Relaxed surfaces of ZrRuTe (F-43m)

Miller indices refer to the conventional cell with roughly a = 6.3 Å. A slab's termination, or an adsorbate's site, needn't be the most stable one. Unless it was free, the lattice is the bulk crystal's, which may come from another functional.

A (110) slab (7 Ru, 7 Te and 7 Zr atoms), relaxed in r2SCAN:
21
Lattice="4.4488 0 0 0 6.2916 0 0 0 28.3465" pbc="T T F"
Te 0 3.27 7.322
Zr 0 0.053 7.631
Ru 2.224 1.536 7.707
Zr 2.224 3.088 9.671
Ru 0 4.754 9.725
Te 2.224 6.238 9.767
Te 0 3.131 11.942
Ru 2.224 1.556 11.955
Zr 0 6.282 11.955
Zr 2.224 3.134 14.173
Ru 0 4.703 14.173
Te 2.224 6.275 14.173
Ru 2.224 1.556 16.391
Te 0 3.131 16.405
Zr 0 6.282 16.391
Ru 0 4.754 18.621
Te 2.224 6.238 18.579
Zr 2.224 3.088 18.676
Ru 2.224 1.536 20.64
Zr 0 0.053 20.715
Te 0 3.27 21.025

A (111) slab (4 Ru, 4 Te and 4 Zr atoms), relaxed in r2SCAN with the first 6 atoms held:
12
Lattice="4.4488 0 0 -2.2244 3.8528 0 0 0 27.7136" pbc="T T F"
Te 2.224 1.284 11.132
Ru 0 0 12.041
Zr 0 2.569 12.949
Te 0 0 14.765
Ru 0 2.569 15.673
Zr 2.224 1.284 16.581
Te 0 2.569 7.628
Ru 2.224 1.284 8.456
Zr 0 0 9.305
Te 0 2.569 18.416
Ru 2.224 1.284 19.271
Zr 0 0 20.158

A (331) slab (10 Ru, 10 Te and 10 Zr atoms), relaxed in r2SCAN with the first 12 atoms held:
30
Lattice="4.4488 0 0 2.2244 9.696 0 0 0 28.7122" pbc="T T F"
Te 4.449 4.083 11.83
Ru 2.224 2.552 12.191
Zr 4.449 1.021 12.552
Te 2.224 7.655 13.274
Ru 4.449 6.124 13.634
Zr 2.224 4.593 13.995
Te 2.224 1.531 14.717
Ru 0 0 15.078
Zr 4.449 8.165 15.439
Te 4.449 5.103 16.16
Ru 2.224 3.572 16.521
Zr 4.449 2.041 16.882
Te 4.449 2.923 7.522
Ru 2.224 1.495 8.055
Zr 2.224 9.658 8.34
Te 2.224 6.654 8.847
Ru 4.449 5.054 9.338
Zr 2.224 3.559 9.644
Te 2.224 0.477 10.449
Ru 2.224 8.699 10.745
Zr 4.449 7.088 11.054
Te 2.224 8.646 17.609
Ru 4.449 7.19 17.978
Zr 2.224 5.582 18.379
Te 2.224 2.47 19.007
Ru 4.449 1.01 19.363
Zr 4.449 9.15 19.788
Ru 2.224 4.461 20.647
Te 4.449 6.228 20.643
Zr 4.449 3.054 21.041

A (100) slab (10 Ru, 10 Te and 10 Zr atoms), relaxed in r2SCAN:
30
Lattice="6.2916 0 0 0 6.2916 0 0 0 30.729" pbc="T T F"
Ru 1.573 4.719 7.902
Te 3.284 0.138 8.966
Te 6.153 3.007 8.966
Zr 3.046 3.245 9.149
Zr 0.1 6.192 9.149
Ru 1.573 1.573 10.68
Ru 4.719 4.719 10.68
Zr 3.146 0 12.189
Te 6.288 0.004 12.243
Zr 0 3.146 12.189
Te 3.15 3.142 12.243
Ru 4.719 1.573 13.792
Ru 1.573 4.719 13.789
Zr 0.001 0 15.364
Te 3.146 0 15.364
Te 0 3.146 15.364
Zr 3.145 3.146 15.364
Ru 1.573 1.573 16.94
Ru 4.719 4.719 16.937
Zr 3.146 0 18.54
Zr 0 3.146 18.54
Te 3.15 3.15 18.486
Te 6.288 6.287 18.486
Ru 4.719 1.573 20.049
Ru 1.573 4.719 20.049
Zr 0.1 0.1 21.58
Zr 3.046 3.046 21.58
Te 6.153 3.284 21.763
Te 3.284 6.153 21.763
Ru 1.573 1.573 22.827
